Relaxed structures: Fe2CoGe

In Fe2CoGe, one Fe atom in 16 (next to 4 Co and 4 Fe) was replaced by Mn, Ni or Ru. All runs used one cell of 32 atoms, in which the atoms and the lattice relaxed.

Mn substituting for Fe (next to 4 Co and 4 Fe) in Fe2CoGe (F-43m), 1 in 16, spin-polarized, relaxed in r2SCAN:
{"group": "F-43m", "cell": {"a": 11.388}, "sites": [["Co", "16e", 0.1236, 0.1236, 0.8764], ["Co", "16e", 0.1258, 0.1258, 0.3742], ["Fe", "4c", 0.25, 0.25, 0.25], ["Fe", "16e", 0.1232, 0.1232, 0.6232], ["Fe", "16e", 0.1255, 0.1255, 0.1255], ["Fe", "24f", 0, 0, 0.2501], ["Ge", "4a", 0, 0, 0], ["Ge", "4b", 0, 0, 0.5], ["Ge", "24g", 0.0028, 0.25, 0.75], ["Mn", "4d", 0.25, 0.25, 0.75]]}

Mn substituting for Fe (next to 4 Co and 4 Fe) in Fe2CoGe (F-43m), 1 in 16, spin-polarized, relaxed in PBEsol:
{"group": "F-43m", "cell": {"a": 11.264}, "sites": [["Co", "16e", 0.1245, 0.1245, 0.8755], ["Co", "16e", 0.1253, 0.1253, 0.3747], ["Fe", "4c", 0.25, 0.25, 0.25], ["Fe", "16e", 0.1241, 0.1241, 0.6241], ["Fe", "16e", 0.1252, 0.1252, 0.1252], ["Fe", "24f", 0, 0, 0.2499], ["Ge", "4a", 0, 0, 0], ["Ge", "4b", 0, 0, 0.5], ["Ge", "24g", 0.0013, 0.25, 0.75], ["Mn", "4d", 0.25, 0.25, 0.75]]}

Ni substituting for Fe (next to 4 Co and 4 Fe) in Fe2CoGe (F-43m), 1 in 16, spin-polarized, relaxed in r2SCAN:
{"group": "F-43m", "cell": {"a": 11.374}, "sites": [["Co", "16e", 0.1247, 0.1247, 0.3753], ["Co", "16e", 0.1248, 0.1248, 0.8752], ["Fe", "4c", 0.25, 0.25, 0.25], ["Fe", "16e", 0.1249, 0.1249, 0.1249], ["Fe", "16e", 0.1268, 0.1268, 0.6268], ["Fe", "24f", 0, 0, 0.2503], ["Ge", "4a", 0, 0, 0], ["Ge", "4b", 0, 0, 0.5], ["Ge", "24g", 0.0004, 0.25, 0.25], ["Ni", "4d", 0.25, 0.25, 0.75]]}

Ni substituting for Fe (next to 4 Co and 4 Fe) in Fe2CoGe (F-43m), 1 in 16, spin-polarized, relaxed in PBEsol:
{"group": "F-43m", "cell": {"a": 11.26}, "sites": [["Co", "16e", 0.1243, 0.1243, 0.8757], ["Co", "16e", 0.1248, 0.1248, 0.3752], ["Fe", "4c", 0.25, 0.25, 0.25], ["Fe", "16e", 0.1252, 0.1252, 0.1252], ["Fe", "16e", 0.1262, 0.1262, 0.6262], ["Fe", "24f", 0, 0, 0.2503], ["Ge", "4a", 0, 0, 0], ["Ge", "4b", 0, 0, 0.5], ["Ge", "24g", 0.0001, 0.25, 0.75], ["Ni", "4d", 0.25, 0.25, 0.75]]}

Ru substituting for Fe (next to 4 Co and 4 Fe) in Fe2CoGe (F-43m), 1 in 16, spin-polarized, relaxed in r2SCAN:
{"group": "F-43m", "cell": {"a": 11.428}, "sites": [["Co", "16e", 0.1228, 0.1228, 0.8772], ["Co", "16e", 0.1253, 0.1253, 0.3747], ["Fe", "4c", 0.25, 0.25, 0.25], ["Fe", "16e", 0.1236, 0.1236, 0.6236], ["Fe", "16e", 0.1254, 0.1254, 0.1254], ["Fe", "24f", 0, 0, 0.2501], ["Ge", "4a", 0, 0, 0], ["Ge", "4b", 0, 0, 0.5], ["Ge", "24g", 0.0003, 0.25, 0.25], ["Ru", "4d", 0.25, 0.25, 0.75]]}

Ru substituting for Fe (next to 4 Co and 4 Fe) in Fe2CoGe (F-43m), 1 in 16, spin-polarized, relaxed in PBEsol:
{"group": "F-43m", "cell": {"a": 11.307}, "sites": [["Co", "16e", 0.1226, 0.1226, 0.8774], ["Co", "16e", 0.1251, 0.1251, 0.3749], ["Fe", "4c", 0.25, 0.25, 0.25], ["Fe", "16e", 0.1238, 0.1238, 0.6238], ["Fe", "16e", 0.1254, 0.1254, 0.1254], ["Fe", "24f", 0, 0, 0.25], ["Ge", "4a", 0, 0, 0], ["Ge", "4b", 0, 0, 0.5], ["Ge", "24g", 0.0006, 0.25, 0.25], ["Ru", "4d", 0.25, 0.25, 0.75]]}
